Relaxed surfaces of Mo3N2Au2 (P63/mmc)

Miller indices refer to the conventional cell with roughly a = 2.9 Å, c = 25.2 Å. A slab's termination, or an adsorbate's site, needn't be the most stable one. Unless it was free, the lattice is the bulk crystal's, which may come from another functional.

A (0001) slab (4 Au, 6 Mo and 4 N atoms), relaxed in r2SCAN:
14
Lattice="2.8568 0 0 -1.4284 2.4741 0 0 0 37.7405" pbc="T T F"
Au 0 1.649 7.309
Mo 0 0 9.68
N 1.428 0.825 11.065
Mo 0 0 12.476
N 1.428 0.825 13.869
Mo 0 0 15.282
Au 0 1.649 17.641
Au 1.428 0.825 20.1
Mo 0 0 22.458
N 0 1.649 23.871
Mo 0 0 25.265
N 0 1.649 26.676
Mo 0 0 28.06
Au 1.428 0.825 30.432

A (0001) slab with CO added as an adsorbate (16 Au, 1 C, 24 Mo, 16 N and 1 O atoms), relaxed in r2SCAN with the first 48 atoms held:
58
Lattice="5.7136 0 0 -2.8568 4.9481 0 0 0 37.7405" pbc="T T F"
Au 0 1.649 6.059
Au 2.857 1.649 6.059
Au -1.428 4.123 6.059
Au 1.428 4.123 6.059
Mo 0 0 8.43
Mo 2.857 0 8.43
Mo -1.428 2.474 8.43
Mo 1.428 2.474 8.43
N 1.428 0.825 9.815
N 4.285 0.825 9.815
N 0 3.299 9.815
N 2.857 3.299 9.815
Mo 0 0 11.226
Mo 2.857 0 11.226
Mo -1.428 2.474 11.226
Mo 1.428 2.474 11.226
N 1.428 0.825 12.619
N 4.285 0.825 12.619
N 0 3.299 12.619
N 2.857 3.299 12.619
Mo 0 0 14.032
Mo 2.857 0 14.032
Mo -1.428 2.474 14.032
Mo 1.428 2.474 14.032
Au 0 1.649 16.391
Au 2.857 1.649 16.391
Au -1.428 4.123 16.391
Au 1.428 4.123 16.391
Au 1.428 0.825 18.85
Au 4.285 0.825 18.85
Au 0 3.299 18.85
Au 2.857 3.299 18.85
Mo 0 0 21.208
Mo 2.857 0 21.208
Mo -1.428 2.474 21.208
Mo 1.428 2.474 21.208
N 0 1.649 22.621
N 2.857 1.649 22.621
N -1.428 4.123 22.621
N 1.428 4.123 22.621
Mo 0 0 24.015
Mo 2.857 0 24.015
Mo -1.428 2.474 24.015
Mo 1.428 2.474 24.015
N 0 1.649 25.426
N 2.857 1.649 25.426
N -1.428 4.123 25.426
N 1.428 4.123 25.426
Mo -1.396 2.492 26.826
Mo 1.396 2.492 26.826
Mo -2.857 4.948 26.798
Mo 0 4.91 26.826
Au 1.431 0.821 29.133
Au 4.283 0.821 29.133
Au 2.857 3.291 29.133
Au 0.001 3.294 29.359
C -0.001 3.282 31.374
O -0.003 3.269 32.51

A (0001) slab with CO added as an adsorbate (16 Au, 1 C, 24 Mo, 16 N and 1 O atoms), relaxed in r2SCAN with the first 48 atoms held:
58
Lattice="5.7136 0 0 -2.8568 4.9481 0 0 0 37.7405" pbc="T T F"
Au 0 1.649 6.059
Au 2.857 1.649 6.059
Au -1.428 4.123 6.059
Au 1.428 4.123 6.059
Mo 0 0 8.43
Mo 2.857 0 8.43
Mo -1.428 2.474 8.43
Mo 1.428 2.474 8.43
N 1.428 0.825 9.815
N 4.285 0.825 9.815
N 0 3.299 9.815
N 2.857 3.299 9.815
Mo 0 0 11.226
Mo 2.857 0 11.226
Mo -1.428 2.474 11.226
Mo 1.428 2.474 11.226
N 1.428 0.825 12.619
N 4.285 0.825 12.619
N 0 3.299 12.619
N 2.857 3.299 12.619
Mo 0 0 14.032
Mo 2.857 0 14.032
Mo -1.428 2.474 14.032
Mo 1.428 2.474 14.032
Au 0 1.649 16.391
Au 2.857 1.649 16.391
Au -1.428 4.123 16.391
Au 1.428 4.123 16.391
Au 1.428 0.825 18.85
Au 4.285 0.825 18.85
Au 0 3.299 18.85
Au 2.857 3.299 18.85
Mo 0 0 21.208
Mo 2.857 0 21.208
Mo -1.428 2.474 21.208
Mo 1.428 2.474 21.208
N 0 1.649 22.621
N 2.857 1.649 22.621
N -1.428 4.123 22.621
N 1.428 4.123 22.621
Mo 0 0 24.015
Mo 2.857 0 24.015
Mo -1.428 2.474 24.015
Mo 1.428 2.474 24.015
N 0 1.649 25.426
N 2.857 1.649 25.426
N -1.428 4.123 25.426
N 1.428 4.123 25.426
Mo -1.415 2.467 26.809
Mo 1.415 2.467 26.809
Mo 2.857 4.93 26.808
Mo 2.857 0.059 26.865
Au 2.857 3.199 29.137
Au 0 3.32 29.144
Au 1.401 0.779 29.255
Au 4.313 0.779 29.255
C 0 0.808 31.034
O 0 0.744 32.179

A (0001) slab (16 Au, 24 Mo and 16 N atoms), relaxed in HSE06+D4 with the first 48 atoms held:
56
Lattice="5.7136 0 0 -2.8568 4.9481 0 0 0 37.7405" pbc="T T F"
Au 0 1.649 6.059
Au 2.857 1.649 6.059
Au -1.428 4.123 6.059
Au 1.428 4.123 6.059
Mo 0 0 8.43
Mo 2.857 0 8.43
Mo -1.428 2.474 8.43
Mo 1.428 2.474 8.43
N 1.428 0.825 9.815
N 4.285 0.825 9.815
N 0 3.299 9.815
N 2.857 3.299 9.815
Mo 0 0 11.226
Mo 2.857 0 11.226
Mo -1.428 2.474 11.226
Mo 1.428 2.474 11.226
N 1.428 0.825 12.619
N 4.285 0.825 12.619
N 0 3.299 12.619
N 2.857 3.299 12.619
Mo 0 0 14.032
Mo 2.857 0 14.032
Mo -1.428 2.474 14.032
Mo 1.428 2.474 14.032
Au 0 1.649 16.391
Au 2.857 1.649 16.391
Au -1.428 4.123 16.391
Au 1.428 4.123 16.391
Au 1.428 0.825 18.85
Au 4.285 0.825 18.85
Au 0 3.299 18.85
Au 2.857 3.299 18.85
Mo 0 0 21.208
Mo 2.857 0 21.208
Mo -1.428 2.474 21.208
Mo 1.428 2.474 21.208
N 0 1.649 22.621
N 2.857 1.649 22.621
N -1.428 4.123 22.621
N 1.428 4.123 22.621
Mo 0 0 24.015
Mo 2.857 0 24.015
Mo -1.428 2.474 24.015
Mo 1.428 2.474 24.015
N 0 1.649 25.426
N 2.857 1.649 25.426
N -1.428 4.123 25.426
N 1.428 4.123 25.426
Mo 0 0 26.765
Mo 2.857 0 26.765
Mo -1.428 2.474 26.765
Mo 1.428 2.474 26.765
Au 1.428 0.825 29.114
Au 4.285 0.825 29.114
Au 0 3.299 29.114
Au 2.857 3.299 29.114

A (0001) slab with CO added as an adsorbate (16 Au, 1 C, 24 Mo, 16 N and 1 O atoms), relaxed in HSE06+D4 with the first 48 atoms held:
58
Lattice="5.7136 0 0 -2.8568 4.9481 0 0 0 37.7405" pbc="T T F"
Au 0 1.649 6.059
Au 2.857 1.649 6.059
Au -1.428 4.123 6.059
Au 1.428 4.123 6.059
Mo 0 0 8.43
Mo 2.857 0 8.43
Mo -1.428 2.474 8.43
Mo 1.428 2.474 8.43
N 1.428 0.825 9.815
N 4.285 0.825 9.815
N 0 3.299 9.815
N 2.857 3.299 9.815
Mo 0 0 11.226
Mo 2.857 0 11.226
Mo -1.428 2.474 11.226
Mo 1.428 2.474 11.226
N 1.428 0.825 12.619
N 4.285 0.825 12.619
N 0 3.299 12.619
N 2.857 3.299 12.619
Mo 0 0 14.032
Mo 2.857 0 14.032
Mo -1.428 2.474 14.032
Mo 1.428 2.474 14.032
Au 0 1.649 16.391
Au 2.857 1.649 16.391
Au -1.428 4.123 16.391
Au 1.428 4.123 16.391
Au 1.428 0.825 18.85
Au 4.285 0.825 18.85
Au 0 3.299 18.85
Au 2.857 3.299 18.85
Mo 0 0 21.208
Mo 2.857 0 21.208
Mo -1.428 2.474 21.208
Mo 1.428 2.474 21.208
N 0 1.649 22.621
N 2.857 1.649 22.621
N -1.428 4.123 22.621
N 1.428 4.123 22.621
Mo 0 0 24.015
Mo 2.857 0 24.015
Mo -1.428 2.474 24.015
Mo 1.428 2.474 24.015
N 0 1.649 25.426
N 2.857 1.649 25.426
N -1.428 4.123 25.426
N 1.428 4.123 25.426
Mo 0 0 26.764
Mo -1.4 2.491 26.775
Mo 1.4 2.491 26.775
Mo 0 4.915 26.775
Au 1.432 0.827 29.063
Au 4.281 0.827 29.063
Au 2.857 3.294 29.063
Au 0 3.299 29.256
C -0.001 3.295 31.268
O -0.001 3.289 32.398
